Relaxed structures: Fm-3m CsF(100) on Ibam Na3AgO2(110)

4 cells of CsF(100) on 2 of Na3AgO2(110), with [001] along [001]; the film is strained by +1.3% and −2.0% in the plane and +0.4% along its normal. The learned potential PET-MAD placed the film on the substrate, for up to three pairs of terminations. DFT then relaxed up to 6 Å on each side of the interface, with the rest of the substrate held and the rest of the film rigid, and the same atoms of each slab alone.

The interface (20 Ag, 28 Cs, 28 F, 60 Na and 40 O atoms), relaxed in r2SCAN+rVV10:
176
Lattice="5.8319 0 0 0 12.0514 0 0 0 57.6" pbc="T T F"
Na 4.107 0.372 6.818
Na 1.192 6.398 6.818
O 5.536 1.925 7.31
O 2.62 7.951 7.31
Na 4.37 3.701 7.934
Na 1.454 9.727 7.934
Na 1.273 3.345 7.972
Na 4.189 9.371 7.972
O 0.104 5.243 8.498
O 3.02 11.269 8.498
Ag 2.864 1.202 9.147
Ag 5.78 7.227 9.147
Ag 5.754 1.171 9.197
Ag 2.838 7.196 9.197
O 2.88 3.207 9.73
O 5.796 9.233 9.73
Na 1.472 4.893 10.322
Na 4.392 4.91 10.316
Na 1.476 10.936 10.316
Na 4.388 10.919 10.322
O 0.014 0.518 11.174
O 2.93 6.544 11.174
Na 1.443 2.382 11.563
Na 4.363 2.386 11.558
Na 1.447 8.412 11.558
Na 4.359 8.408 11.563
O 5.826 4.226 12
O 2.91 10.252 12
Na 1.458 5.903 12.821
Na 4.374 5.903 12.821
Na 1.458 11.929 12.821
Na 4.374 11.929 12.821
O 2.916 1.617 13.305
O 0 7.643 13.305
Ag 0 3.59 13.98
Ag 2.916 3.59 13.98
Ag 0 9.616 13.98
Ag 2.916 9.616 13.98
O 2.916 5.564 14.654
O 0 11.589 14.654
Na 1.458 1.278 15.138
Na 4.374 1.278 15.138
Na 1.458 7.303 15.138
Na 4.374 7.303 15.138
O 0 2.949 15.964
O 2.916 8.975 15.964
Na 1.458 4.799 16.393
Na 4.374 4.799 16.393
Na 1.458 10.825 16.393
Na 4.374 10.825 16.393
O 2.916 0.623 16.821
O 0 6.649 16.821
Na 1.458 2.295 17.647
Na 4.374 2.295 17.647
Na 1.458 8.32 17.647
Na 4.374 8.32 17.647
O 2.916 4.035 18.131
O 0 10.06 18.131
Ag 0 6.008 18.805
Ag 2.916 6.008 18.805
Ag 0 12.034 18.805
Ag 2.916 12.034 18.805
O 0 1.955 19.48
O 2.916 7.981 19.48
Na 1.458 3.695 19.964
Na 4.374 3.695 19.964
Na 1.458 9.721 19.964
Na 4.374 9.721 19.964
O 0 5.367 20.79
O 2.916 11.392 20.79
Na 1.458 1.191 21.218
Na 4.374 1.191 21.218
Na 1.458 7.217 21.218
Na 4.374 7.217 21.218
O 2.916 3.041 21.647
O 0 9.067 21.647
Na 1.458 4.712 22.473
Na 4.374 4.712 22.473
Na 1.458 10.738 22.473
Na 4.374 10.738 22.473
O 0 0.426 22.957
O 2.916 6.452 22.957
Ag 0 2.4 23.631
Ag 2.916 2.4 23.631
Ag 0 8.425 23.631
Ag 2.916 8.425 23.631
O 0 4.373 24.306
O 2.916 10.398 24.306
Na 1.458 0.087 24.79
Na 4.374 0.087 24.79
Na 1.458 6.113 24.79
Na 4.374 6.113 24.79
O 2.939 1.754 25.619
O 5.81 7.78 25.619
Na 1.464 3.592 26.041
Na 1.453 9.617 26.04
Na 4.389 3.609 26.063
Na 4.359 9.634 26.062
O 2.891 5.453 26.472
O 0.026 11.479 26.471
Na 1.514 1.088 27.341
Na 4.426 1.078 27.298
Na 1.403 7.115 27.34
Na 4.324 7.104 27.298
O 0.066 2.838 27.803
O 2.852 8.864 27.803
Ag 2.881 4.763 28.44
Ag 0.038 10.787 28.438
Ag 0.02 4.81 28.504
Ag 2.899 10.835 28.505
O 3.034 0.745 29.188
O 5.716 6.771 29.185
Na 4.427 2.54 29.551
Na 4.323 8.565 29.551
Na 1.538 2.433 29.701
Na 1.382 8.454 29.702
O 2.99 4.047 30.392
O 5.763 10.071 30.389
Na 4.185 5.954 30.707
Na 4.572 11.979 30.706
F 0.005 1.815 31.131
F 2.916 7.842 31.135
Cs 1.554 11.649 32.039
Cs 1.379 5.624 32.057
Cs 3.939 2.844 32.824
Cs 4.824 8.871 32.822
F 4.443 5.773 32.899
F 4.318 11.798 32.898
F 1.476 5.58 35.744
Cs 4.391 5.69 35.732
F 1.465 11.607 35.749
Cs 4.382 11.716 35.731
Cs 1.389 2.597 35.845
F 4.312 2.683 35.797
Cs 1.552 8.624 35.844
F 4.462 8.708 35.797
F 1.472 2.625 38.749
Cs 4.388 2.625 38.749
Cs 1.472 5.637 38.749
F 4.388 5.637 38.749
F 1.472 8.65 38.749
Cs 4.388 8.65 38.749
Cs 1.472 11.663 38.749
F 4.388 11.663 38.749
Cs 1.472 2.625 41.738
F 4.388 2.625 41.738
F 1.472 5.637 41.738
Cs 4.388 5.637 41.738
Cs 1.472 8.65 41.738
F 4.388 8.65 41.738
F 1.472 11.663 41.738
Cs 4.388 11.663 41.738
F 1.472 2.625 44.727
Cs 4.388 2.625 44.727
Cs 1.472 5.637 44.727
F 4.388 5.637 44.727
F 1.472 8.65 44.727
Cs 4.388 8.65 44.727
Cs 1.472 11.663 44.727
F 4.388 11.663 44.727
Cs 1.479 2.632 47.723
Cs 4.395 5.645 47.723
Cs 1.479 8.658 47.723
Cs 4.395 11.671 47.723
F 4.388 2.629 47.793
F 1.472 5.642 47.793
F 4.388 8.655 47.793
F 1.472 11.668 47.793
F 1.468 2.624 50.631
F 4.384 5.636 50.631
F 1.468 8.649 50.631
F 4.384 11.662 50.631
Cs 4.386 2.625 50.745
Cs 1.47 5.638 50.745
Cs 4.386 8.651 50.745
Cs 1.47 11.664 50.745

The strained slab of Fm-3m CsF(100) alone (28 Cs and 28 F atoms), relaxed in r2SCAN+rVV10:
56
Lattice="5.8319 0 0 0 12.0514 0 0 0 32" pbc="T T F"
Cs 4.393 2.562 6.985
Cs 1.466 5.578 6.987
Cs 4.379 8.593 6.991
Cs 1.474 11.61 6.978
F 1.474 2.57 7.089
F 4.382 5.579 7.108
F 1.461 8.595 7.098
F 4.386 11.601 7.106
F 4.4 2.551 9.938
F 1.457 5.572 9.946
F 4.387 8.581 9.947
F 1.482 11.603 9.937
Cs 1.482 2.557 10.013
Cs 4.379 5.57 10.028
Cs 1.473 8.583 10.02
Cs 4.399 11.586 10.029
F 1.472 2.557 13.026
Cs 4.388 2.557 13.026
Cs 1.472 5.57 13.026
F 4.388 5.57 13.026
F 1.472 8.583 13.026
Cs 4.388 8.583 13.026
Cs 1.472 11.596 13.026
F 4.388 11.596 13.026
Cs 1.472 2.557 16.015
F 4.388 2.557 16.015
F 1.472 5.57 16.015
Cs 4.388 5.57 16.015
Cs 1.472 8.583 16.015
F 4.388 8.583 16.015
F 1.472 11.596 16.015
Cs 4.388 11.596 16.015
F 1.472 2.557 19.003
Cs 4.388 2.557 19.003
Cs 1.472 5.57 19.003
F 4.388 5.57 19.003
F 1.472 8.583 19.003
Cs 4.388 8.583 19.003
Cs 1.472 11.596 19.003
F 4.388 11.596 19.003
Cs 1.479 2.565 22
Cs 4.395 5.578 22
Cs 1.479 8.591 22
Cs 4.395 11.603 22
F 4.388 2.562 22.07
F 1.472 5.575 22.07
F 4.388 8.588 22.07
F 1.472 11.6 22.07
F 1.468 2.556 24.908
F 4.384 5.569 24.908
F 1.468 8.582 24.908
F 4.384 11.595 24.908
Cs 4.386 2.558 25.022
Cs 1.47 5.571 25.022
Cs 4.386 8.584 25.022
Cs 1.47 11.596 25.022
